Relaxed point defects in ScHfSi (P4/nmm)

Each is one defect in a periodic cell, named by the atoms that it adds and removes. Nearby atoms may have rearranged, and its site needn't be the most stable one. Unless it was free, the lattice is the bulk crystal's, which may come from another functional.

One Sc vacancy (Hf16Sc15Si16), relaxed in r2SCAN:
47
Lattice="0 -8.0876 7.3769 -8.0876 0 7.3769 -16.1753 -16.1753 14.7538" pbc="T T T"
Sc -5.085 -5.085 4.785
Sc -0.989 -5.076 4.823
Sc -5.076 -0.989 4.823
Si -3.033 -3.033 5.384
Hf -5.058 -7.077 7.38
Hf -7.077 -5.058 7.38
Hf -3.033 -5.056 7.358
Hf -5.056 -3.033 7.358
Si -9.095 -9.095 9.354
Si -5.059 -9.095 9.354
Si -9.095 -5.059 9.354
Sc -7.077 -7.077 9.961
Sc -13.164 -13.164 12.2
Sc -9.068 -13.173 12.162
Sc -13.173 -9.068 12.162
Sc -9.077 -9.077 12.2
Si -11.121 -11.121 12.761
Si -7.077 -11.11 12.764
Si -11.11 -7.077 12.764
Si -7.077 -7.077 12.831
Hf -11.12 -13.144 14.735
Hf -13.144 -11.12 14.735
Hf -9.097 -11.121 14.735
Hf -11.121 -9.097 14.735
Hf -13.142 -15.164 14.825
Hf -9.095 -15.164 14.757
Hf -15.164 -13.142 14.825
Hf -15.164 -9.095 14.757
Si -17.248 -17.248 16.729
Si -13.081 -17.248 16.729
Si -17.248 -13.081 16.729
Si -13.081 -13.081 16.729
Sc -11.101 -15.164 17.313
Sc -15.164 -11.101 17.313
Sc -11.121 -11.121 17.313
Sc -17.156 -17.156 19.539
Si -15.164 -19.219 20.141
Si -19.219 -15.164 20.141
Si -15.164 -15.164 20.196
Hf -17.185 -19.208 22.111
Hf -19.208 -17.185 22.111
Hf -17.186 -23.252 22.202
Hf -23.252 -17.186 22.202
Si -21.234 -21.234 24.108
Sc -19.228 -23.252 24.69
Sc -23.252 -19.228 24.69
Sc -19.208 -19.208 24.69

One Hf vacancy (Hf15Sc16Si16), relaxed in r2SCAN:
47
Lattice="0 -8.0876 7.3769 -8.0876 0 7.3769 -16.1753 -16.1753 14.7538" pbc="T T T"
Sc -1.007 -5.055 4.813
Sc -5.055 -5.037 4.839
Sc -5.055 -0.937 4.772
Si -3.037 -2.969 5.429
Hf -5.055 -7.077 7.377
Hf -7.079 -5.052 7.377
Si -9.162 -9.095 9.325
Si -9.162 -5.058 9.325
Si -5.055 -9.108 9.352
Sc -7.095 -7.077 9.915
Sc -13.142 -13.216 12.149
Sc -9.103 -13.142 12.19
Sc -13.142 -9.116 12.216
Sc -9.094 -9.099 12.19
Si -7.133 -7.077 12.67
Si -11.124 -11.184 12.806
Si -7.073 -11.057 12.806
Si -11.111 -7.077 12.778
Hf -9.119 -15.164 14.744
Hf -14.967 -13.339 14.754
Hf -11.318 -13.339 14.754
Hf -13.142 -11.141 14.764
Hf -9.099 -11.121 14.754
Hf -15.167 -9.101 14.754
Hf -11.118 -9.101 14.754
Si -17.122 -17.183 16.702
Si -17.122 -13.146 16.702
Si -13.142 -17.243 16.838
Si -13.142 -13.086 16.838
Sc -15.164 -11.125 17.318
Sc -11.12 -11.125 17.318
Sc -15.091 -15.164 17.359
Sc -11.194 -15.164 17.359
Sc -17.191 -17.186 19.567
Si -19.152 -15.164 20.047
Si -15.161 -19.272 20.183
Si -15.174 -15.164 20.155
Hf -17.165 -23.252 22.121
Hf -19.205 -21.227 22.131
Hf -21.23 -19.187 22.141
Hf -17.186 -19.208 22.131
Hf -23.055 -16.989 22.131
Hf -19.405 -16.989 22.131
Si -21.23 -21.221 24.106
Sc -19.19 -23.252 24.668
Sc -23.252 -19.204 24.694
Sc -19.208 -19.204 24.694

One Si vacancy (Hf16Sc16Si15), relaxed in r2SCAN:
47
Lattice="0 -8.0876 7.3769 -8.0876 0 7.3769 -16.1753 -16.1753 14.7538" pbc="T T T"
Sc -1.01 -5.056 4.806
Sc -4.955 -4.955 4.804
Sc -5.056 -1.01 4.806
Si -3.033 -3.033 5.416
Hf -5.061 -7.077 7.362
Hf -7.077 -5.061 7.362
Hf -3.037 -5.066 7.389
Hf -5.066 -3.037 7.389
Si -9.087 -9.087 9.359
Si -5.066 -9.087 9.359
Si -9.087 -5.066 9.359
Sc -7.077 -7.077 9.924
Sc -13.144 -13.144 12.183
Sc -9.198 -13.043 12.181
Sc -13.043 -9.198 12.181
Sc -9.097 -9.097 12.183
Si -11.121 -11.121 12.792
Si -7.077 -11.145 12.751
Si -11.145 -7.077 12.751
Si -7.077 -7.077 12.757
Hf -9.093 -15.164 14.739
Hf -15.164 -9.093 14.739
Hf -13.15 -15.164 14.753
Hf -15.164 -13.15 14.753
Hf -11.116 -13.153 14.766
Hf -13.153 -11.116 14.766
Hf -9.088 -11.125 14.766
Hf -11.125 -9.088 14.766
Si -17.181 -17.181 16.742
Si -13.148 -17.181 16.742
Si -17.181 -13.148 16.742
Si -13.148 -13.148 16.742
Sc -15.164 -15.164 17.333
Sc -11.132 -15.164 17.321
Sc -15.164 -11.132 17.321
Sc -11.121 -11.121 17.314
Sc -17.286 -17.286 19.558
Si -15.164 -19.183 20.128
Si -19.183 -15.164 20.128
Hf -17.178 -23.252 22.13
Hf -17.175 -19.204 22.143
Hf -23.252 -17.178 22.13
Hf -19.204 -17.175 22.143
Si -21.241 -21.241 24.113
Sc -19.197 -23.252 24.698
Sc -23.252 -19.197 24.698
Sc -19.208 -19.208 24.69
